Relaxed structures: R-3 SbI3(0001) on P-3m1 MgBr2(0001)

1 cell of SbI3(0001) on 4 of MgBr2(0001), with [11-20] along [11-20]; the film is strained by +2.9% and +2.9% in the plane and −1.9% along its normal. The learned potential PET-MAD placed the film on the substrate, for up to three pairs of terminations. DFT then relaxed up to 6 Å on each side of the interface, with the rest of the substrate held and the rest of the film rigid, and the same atoms of each slab alone.

The interface (24 Br, 18 I, 12 Mg and 6 Sb atoms), relaxed in r2SCAN+rVV10:
60
Lattice="7.6472 0 0 -3.8236 6.6227 0 0 0 50.4" pbc="T T F"
Br 1.914 1.105 7.203
Br 5.737 1.105 7.203
Br 0.002 4.416 7.203
Br 3.826 4.416 7.203
Mg 0 0.002 8.706
Mg 3.824 0.002 8.706
Mg -1.912 3.314 8.706
Mg 1.912 3.314 8.706
Br 0.003 2.209 10.201
Br 3.826 2.209 10.201
Br -1.909 5.52 10.201
Br 1.914 5.52 10.201
Br 1.912 1.104 13.461
Br 5.735 1.104 13.461
Br 0 4.415 13.461
Br 3.824 4.415 13.461
Mg 0 0 14.958
Mg 3.824 0 14.958
Mg -1.912 3.311 14.958
Mg 1.912 3.311 14.958
Br 0 2.208 16.455
Br 3.824 2.208 16.455
Br -1.912 5.519 16.455
Br 1.912 5.519 16.455
Br 1.924 1.089 19.68
Br 5.743 1.091 19.681
Br 0.01 4.403 19.685
Br 3.83 4.4 19.68
Mg 1.929 3.302 21.181
Mg 5.745 3.289 21.179
Mg -3.815 6.609 21.174
Mg 0.002 6.612 21.185
Br 0.033 2.195 22.671
Br 3.836 2.192 22.694
Br -1.917 5.486 22.676
Br 1.912 5.522 22.681
I 2.679 0.046 26.232
I 6.382 2.031 26.227
I 2.813 4.257 26.219
Sb 3.957 2.112 27.918
Sb -3.691 6.525 28.053
I 1.382 2.024 29.71
I -2.481 4.385 29.713
I 1.493 6.549 29.711
I -1.148 2.181 33.008
I 2.615 4.266 33.004
I -1.065 6.484 32.999
Sb 0.136 4.312 34.691
Sb 3.955 2.103 34.772
I 1.471 2.151 36.463
I -2.41 4.233 36.46
I 1.335 6.551 36.466
I -1.056 2.072 39.765
I 2.67 4.396 39.764
I -1.208 6.462 39.76
Sb 0.137 4.316 41.522
Sb -3.686 6.519 41.46
I 1.318 2.131 43.218
I -2.345 4.379 43.219
I 1.431 6.43 43.218

The strained slab of R-3 SbI3(0001) alone (18 I and 6 Sb atoms), relaxed in r2SCAN+rVV10:
24
Lattice="7.6472 0 0 -3.8236 6.6227 0 0 0 30.24" pbc="T T F"
I 6.45 2.028 6.632
I 2.796 4.274 6.636
I -1.153 6.604 6.642
Sb 3.974 2.095 8.341
Sb -3.676 6.511 8.394
I 1.433 2.01 10.094
I -2.489 4.338 10.1
I 1.487 6.569 10.095
I -1.143 2.176 13.397
I 2.62 4.26 13.393
I -1.06 6.478 13.389
Sb 0.14 4.306 15.081
Sb 3.96 2.097 15.161
I -2.406 4.227 16.849
I 1.476 2.145 16.852
I 1.339 6.545 16.855
I -1.203 6.456 20.149
I -1.052 2.066 20.154
I 2.674 4.39 20.153
Sb -3.681 6.513 21.849
Sb 0.142 4.31 21.91
I 1.323 2.125 23.607
I -2.34 4.373 23.608
I 1.435 6.424 23.607
